Relaxed crystal structures

ScInTe3 (R3m), relaxed in r2SCAN+rVV10:
{"group": "R3m", "cell": {"a": 4.325, "c": 31.975}, "sites": [["In", "3a", 0, 0, 0.7133], ["Sc", "3a", 0, 0, 0.5223], ["Te", "3a", 0, 0, 0.0006], ["Te", "3a", 0, 0, 0.4374], ["Te", "3a", 0, 0, 0.2293]]}
